Relaxed structures: Fm-3m Al(111) on I41/amd TbPO4(110)

13 cells of Al(111) on 3 of TbPO4(110), with [13-4] along [1-10]; the film is strained by +3.2% and −4.0% in the plane and +0.7% along its normal. The learned potential PET-MAD placed the film on the substrate, for up to three pairs of terminations. DFT then relaxed up to 6 Å on each side of the interface, with the rest of the substrate held and the rest of the film rigid, and the same atoms of each slab alone.

The interface (Al78O96P24Tb24), relaxed in r2SCAN+rVV10:
222
Lattice="-8.2698 5.132 0 -0.6423 -10.264 0 0 0 46.08" pbc="T T F"
O -1.855 -9.006 6.779
O -1.959 -6.4 6.768
O -4.398 -3.874 6.779
O -4.501 -1.268 6.768
O -6.94 1.258 6.779
O -7.044 3.864 6.768
P -1.913 -7.7 7.571
P -4.455 -2.568 7.571
P -6.998 2.564 7.571
Tb -6.052 -5.133 7.774
Tb -0.325 -5.133 7.774
Tb -2.867 -0.001 7.774
O -3.192 -7.977 8.462
O -0.643 -7.417 8.473
O -5.734 -2.845 8.462
O -3.186 -2.285 8.473
O -8.277 2.287 8.462
O -5.729 2.847 8.473
O -4.432 -5.478 9.28
O -7.671 -4.783 9.275
O -1.944 -4.783 9.275
O -6.974 -0.346 9.28
O -1.247 -0.346 9.28
O -4.487 0.349 9.275
P -3.186 -5.131 10.12
Tb -7.32 -2.566 10.091
Tb -1.592 -2.566 10.091
P -5.729 0.001 10.12
P -0.001 0.001 10.12
Tb -4.135 2.566 10.091
O -0.848 -8.999 10.969
O -2.977 -6.398 10.965
O -3.391 -3.867 10.969
O -5.52 -1.266 10.965
O -5.933 1.265 10.969
O -8.062 3.867 10.965
O -5.838 -6.396 11.676
O -6.259 -3.869 11.675
O -0.531 -3.869 11.675
O -8.38 -1.264 11.676
O -2.653 -1.264 11.676
O -3.074 1.263 11.675
Tb -1.913 -7.698 12.532
P -6.048 -5.132 12.532
P -0.321 -5.132 12.532
Tb -4.456 -2.566 12.532
P -2.864 0 12.532
Tb -6.998 2.566 12.532
O -7.276 -5.495 13.383
O -1.549 -5.495 13.383
O -4.821 -4.769 13.383
O -4.091 -0.363 13.383
O -7.363 0.363 13.383
O -1.636 0.363 13.383
O -3.55 -7.335 14.113
O -8.547 -2.929 14.113
O -2.82 -2.929 14.113
O -6.092 -2.203 14.113
O -0.365 -2.203 14.113
O -5.363 2.203 14.113
Tb -3.185 -5.132 14.965
P -7.32 -2.566 14.965
P -1.592 -2.566 14.965
Tb -5.727 0 14.965
Tb 0 0 14.965
P -4.135 2.566 14.965
O -4.997 -6.437 15.817
O -7.1 -3.827 15.817
O -1.372 -3.827 15.817
O -7.54 -1.305 15.817
O -1.812 -1.305 15.817
O -3.915 1.305 15.817
O -1.694 -8.959 16.546
O -2.134 -6.437 16.546
O -4.236 -3.827 16.546
O -4.676 -1.305 16.546
O -6.779 1.305 16.546
O -7.219 3.827 16.546
P -1.913 -7.698 17.398
Tb -6.048 -5.132 17.398
Tb -0.321 -5.132 17.398
P -4.456 -2.566 17.398
Tb -2.864 0 17.398
P -6.998 2.566 17.398
O -3.141 -8.061 18.25
O -0.686 -7.335 18.25
O -5.684 -2.929 18.25
O -3.228 -2.203 18.25
O -8.226 2.203 18.25
O -5.771 2.929 18.25
O -4.412 -5.495 18.979
O -7.684 -4.769 18.979
O -1.957 -4.769 18.979
O -6.955 -0.363 18.979
O -1.228 -0.363 18.979
O -4.5 0.363 18.979
P -3.185 -5.132 19.831
Tb -7.32 -2.566 19.831
Tb -1.592 -2.566 19.831
P -5.727 0 19.831
P 0 0 19.831
Tb -4.135 2.566 19.831
O -0.863 -8.993 20.669
O -2.964 -6.399 20.673
O -3.411 -3.876 20.692
O -5.51 -1.266 20.684
O -5.949 1.268 20.675
O -8.042 3.875 20.689
O -0.538 -3.866 21.43
O -8.355 -1.252 21.418
O -2.658 -1.277 21.419
O -3.133 1.25 21.401
O -5.796 -6.386 21.484
O -6.271 -3.874 21.495
Tb -1.925 -7.694 22.212
Tb -4.476 -2.579 22.293
P -8.57 0.007 22.284
P -2.894 -0.008 22.261
Tb -6.962 2.569 22.275
P -6.035 -5.135 22.359
O -4.122 -0.396 23.113
O -7.326 0.381 23.118
O -1.651 0.399 23.072
O -7.264 -5.51 23.208
O -1.515 -5.512 23.153
O -4.817 -4.768 23.232
O -0.354 -2.132 23.735
O -3.493 -7.333 23.827
O -2.808 -3.057 23.795
O -8.595 -2.952 23.776
O -5.324 2.17 23.927
O -6.138 -2.186 23.976
P -1.601 -2.489 24.582
P -7.469 -2.473 24.71
Tb -0.085 0.024 24.696
P -4.014 2.427 24.709
Tb -3.094 -5.169 24.78
Tb -5.742 -0.007 24.766
O -1.94 -1.194 25.282
O -7.802 -1.154 25.433
O -3.748 1.093 25.419
O -1.241 -3.656 25.529
O -4.778 -6.666 25.711
O -7.368 -3.665 25.687
Al -0.585 -3.309 27.397
Al -8.179 -0.871 27.439
Al -3.562 0.565 27.533
Al -4.715 -6.956 27.638
Al -7.654 -3.596 27.632
Al -2.052 -7.916 27.757
Al -5.561 -1.501 27.837
Al -1.005 -0.399 27.847
Al -6.236 1.219 27.78
Al -6.743 3.912 27.777
Al -2.527 -5.188 27.931
Al -5.038 -4.239 27.884
Al -3.035 -2.275 27.928
Al -0.476 -7.422 30.048
Al -3.089 -6.694 30.142
Al -5.681 -5.899 30.108
Al -8.272 -5.076 30.083
Al -0.948 -4.679 30.093
Al -6.188 -3.129 30.131
Al -4.058 -1.09 30.138
Al -6.675 -0.357 30.091
Al -1.976 0.839 30.111
Al -4.545 1.638 30.061
Al -7.173 2.403 30.097
Al -3.569 -3.907 30.183
Al -1.469 -1.934 30.152
Al -1.029 -9.016 32.436
Al -3.623 -8.227 32.436
Al -1.517 -6.253 32.436
Al -4.111 -5.463 32.436
Al -6.705 -4.674 32.436
Al -2.005 -3.489 32.436
Al -4.599 -2.7 32.436
Al -7.193 -1.91 32.436
Al -2.493 -0.726 32.436
Al -5.087 0.064 32.436
Al -7.681 0.853 32.436
Al -5.575 2.827 32.436
Al -8.169 3.617 32.436
Al -2.056 -7.832 34.748
Al -4.65 -7.042 34.748
Al -2.544 -5.068 34.748
Al -5.138 -4.279 34.748
Al -7.732 -3.489 34.748
Al -0.438 -3.095 34.748
Al -3.032 -2.305 34.748
Al -5.626 -1.515 34.748
Al -8.22 -0.726 34.748
Al -0.926 -0.331 34.748
Al -3.52 0.458 34.748
Al -6.114 1.248 34.748
Al -6.602 4.011 34.748
Al -0.489 -7.391 37.05
Al -3.083 -6.602 37.05
Al -5.677 -5.812 37.05
Al -8.271 -5.023 37.05
Al -0.977 -4.628 37.05
Al -3.571 -3.838 37.05
Al -6.165 -3.049 37.05
Al -1.465 -1.865 37.05
Al -4.059 -1.075 37.05
Al -6.653 -0.285 37.05
Al -1.953 0.899 37.05
Al -4.547 1.688 37.05
Al -7.141 2.478 37.05
Al -1.019 -8.947 39.378
Al -3.613 -8.158 39.378
Al -1.507 -6.184 39.378
Al -4.101 -5.394 39.378
Al -6.695 -4.605 39.378
Al -1.995 -3.42 39.378
Al -4.589 -2.631 39.378
Al -7.183 -1.841 39.378
Al -2.483 -0.657 39.378
Al -5.077 0.133 39.378
Al -7.671 0.922 39.378
Al -5.565 2.896 39.378
Al -8.159 3.686 39.378

The strained slab of Fm-3m Al(111) alone (Al78), relaxed in r2SCAN+rVV10:
78
Lattice="-8.2698 5.132 0 -0.6423 -10.264 0 0 0 25.6" pbc="T T F"
Al -2.087 -7.878 7.016
Al -4.681 -7.088 7.016
Al -2.576 -5.115 7.015
Al -5.169 -4.324 7.015
Al -7.763 -3.534 7.015
Al -0.469 -3.14 7.015
Al -3.063 -2.351 7.015
Al -5.656 -1.56 7.015
Al -8.251 -0.771 7.015
Al -0.957 -0.376 7.015
Al -3.551 0.413 7.016
Al -6.145 1.203 7.016
Al -6.632 3.967 7.016
Al -0.507 -7.449 9.342
Al -3.101 -6.66 9.342
Al -5.695 -5.87 9.342
Al -8.289 -5.081 9.342
Al -0.995 -4.686 9.342
Al -3.589 -3.896 9.342
Al -6.183 -3.107 9.341
Al -1.483 -1.922 9.342
Al -4.077 -1.133 9.342
Al -6.671 -0.343 9.342
Al -1.971 0.841 9.342
Al -4.565 1.63 9.342
Al -7.158 2.42 9.342
Al -1.055 -8.98 11.643
Al -3.649 -8.19 11.643
Al -1.542 -6.217 11.643
Al -4.136 -5.427 11.643
Al -6.73 -4.638 11.643
Al -2.03 -3.453 11.643
Al -4.624 -2.664 11.643
Al -7.218 -1.874 11.643
Al -2.518 -0.69 11.643
Al -5.112 0.1 11.643
Al -7.706 0.889 11.643
Al -5.6 2.863 11.643
Al -8.194 3.653 11.643
Al -2.082 -7.796 13.956
Al -4.676 -7.006 13.956
Al -2.57 -5.032 13.956
Al -5.164 -4.243 13.956
Al -7.758 -3.453 13.956
Al -0.464 -3.058 13.956
Al -3.058 -2.269 13.956
Al -5.652 -1.479 13.956
Al -8.246 -0.69 13.956
Al -0.952 -0.295 13.956
Al -3.546 0.494 13.956
Al -6.14 1.284 13.956
Al -6.628 4.047 13.956
Al -0.515 -7.355 16.258
Al -3.109 -6.566 16.258
Al -5.703 -5.776 16.258
Al -8.297 -4.987 16.258
Al -1.003 -4.592 16.258
Al -3.597 -3.802 16.258
Al -6.191 -3.013 16.258
Al -1.491 -1.828 16.258
Al -4.085 -1.039 16.258
Al -6.679 -0.249 16.258
Al -1.979 0.935 16.258
Al -4.573 1.725 16.258
Al -7.167 2.514 16.258
Al -1.045 -8.911 18.585
Al -3.639 -8.121 18.585
Al -1.533 -6.148 18.585
Al -4.127 -5.358 18.585
Al -6.721 -4.569 18.585
Al -2.021 -3.384 18.585
Al -4.615 -2.595 18.585
Al -7.208 -1.805 18.585
Al -2.509 -0.621 18.585
Al -5.103 0.169 18.585
Al -7.697 0.958 18.585
Al -5.59 2.932 18.585
Al -8.184 3.722 18.585
